Relaxed structures: P6/mmm MgB2(10-11) on P63/mmc BN(0001)

5 cells of MgB2(10-11) on 12 of BN(0001), with [4-51-3] along [1-100]; the film is strained by −1.2% and −2.1% in the plane and +0.6% along its normal. The learned potential PET-MAD placed the film on the substrate, for up to three pairs of terminations. DFT then relaxed up to 6 Å on each side of the interface, with the rest of the substrate held and the rest of the film rigid, and the same atoms of each slab alone.

The strained slab of P6/mmm MgB2(10-11) alone (60 B and 30 Mg atoms), relaxed in r2SCAN+rVV10:
90
Lattice="0 8.6682 0 -7.5069 -4.3341 0 0 0 24" pbc="T T F"
B -7.178 -2.17 6.475
B -1.173 -0.435 6.475
B -5.677 0.431 6.475
B -4.175 3.032 6.475
B -2.674 5.632 6.475
Mg -4.724 -1.853 6.657
Mg -3.222 0.748 6.657
Mg -1.721 3.348 6.657
Mg -6.225 4.215 6.657
Mg -0.22 5.949 6.657
B -6.798 -0.655 6.831
B -0.792 1.078 6.833
B -5.296 1.945 6.832
B -3.795 4.546 6.832
B -2.294 7.146 6.831
B -3.188 -1.006 8.464
B -1.686 1.594 8.464
B -6.19 2.461 8.464
B -0.185 4.194 8.464
B -4.689 5.061 8.464
Mg -6.755 -2.414 8.859
Mg -5.254 0.186 8.859
Mg -3.752 2.787 8.859
Mg -2.251 5.387 8.859
Mg -0.749 7.988 8.859
B -4.339 -2.075 9.108
B -2.838 0.525 9.109
B -7.342 1.392 9.108
B -1.337 3.126 9.108
B -5.841 3.993 9.109
B -5.25 -1.549 10.568
B -3.749 1.051 10.568
B -2.248 3.652 10.568
B -6.752 4.518 10.568
B -0.746 6.252 10.568
Mg -2.848 -1.202 10.932
Mg -7.352 -0.336 10.932
Mg -1.347 1.398 10.932
Mg -5.851 2.265 10.932
Mg -4.349 4.865 10.932
B -6.449 -2.591 11.293
B -4.947 0.009 11.293
B -3.446 2.61 11.293
B -1.944 5.21 11.293
B -0.443 7.811 11.293
B -7.364 -2.064 12.709
B -1.359 -0.33 12.709
B -5.863 0.537 12.709
B -4.361 3.137 12.709
B -2.86 5.738 12.709
Mg -4.957 -1.716 13.039
Mg -3.456 0.884 13.039
Mg -1.955 3.485 13.039
Mg -6.459 4.351 13.039
Mg -0.453 6.085 13.039
B -2.571 -1.361 13.406
B -7.075 -0.494 13.406
B -1.07 1.239 13.406
B -5.574 2.106 13.406
B -4.073 4.707 13.406
B -3.478 -0.837 14.841
B -1.977 1.763 14.841
B -6.481 2.63 14.841
B -0.476 4.364 14.841
B -4.98 5.23 14.841
Mg -7.071 -2.229 15.089
Mg -1.066 -0.495 15.089
Mg -5.57 0.372 15.089
Mg -4.069 2.972 15.089
Mg -2.567 5.573 15.089
B -4.633 -1.904 15.527
B -3.131 0.697 15.527
B -1.63 3.297 15.527
B -6.134 4.164 15.527
B -0.129 5.898 15.527
B -7.056 -3.968 17.087
B -5.554 -1.368 17.087
B -4.053 1.233 17.087
B -2.552 3.833 17.087
B -1.05 6.434 17.087
Mg -3.145 -1.026 17.321
Mg -1.643 1.574 17.321
Mg -6.147 2.441 17.321
Mg -0.142 4.175 17.321
Mg -4.646 5.041 17.321
B -6.707 -2.435 17.455
B -5.206 0.165 17.455
B -3.705 2.766 17.455
B -2.203 5.366 17.455
B -0.702 7.967 17.455
